Relaxed surfaces of NbOI2 (C2)

Miller indices refer to the conventional cell with roughly a = 15.9 Å, b = 3.9 Å, c = 7.6 Å, beta = 105.2°. A slab's termination, or an adsorbate's site, needn't be the most stable one. Unless it was free, the lattice is the bulk crystal's, which may come from another functional.

A (100) slab (12 I, 6 Nb and 6 O atoms), relaxed in r2SCAN+rVV10 with the first 8 atoms held:
24
Lattice="3.8977 0 0 0 7.5273 0 0 0 34.1489" pbc="T T F"
I 1.83 5.18 14.787
I 1.814 1.442 15.188
Nb 1.96 3.632 17.082
O 3.794 3.595 17.086
Nb 1.96 6.761 17.067
O 3.794 6.798 17.063
I 1.814 1.424 18.96
I 1.83 5.213 19.361
I 3.783 7.228 7.371
I 3.761 3.472 7.788
Nb 0.011 1.27 9.661
O 1.845 1.304 9.663
O 1.844 5.635 9.677
Nb 0.009 5.671 9.67
I 3.764 3.463 11.553
I 3.779 7.247 11.954
I 3.779 3.146 22.195
I 3.764 6.93 22.596
Nb 0.011 1.596 24.488
O 1.845 1.562 24.486
Nb 0.009 4.722 24.479
O 1.844 4.758 24.472
I 3.761 6.921 26.361
I 3.783 3.165 26.778
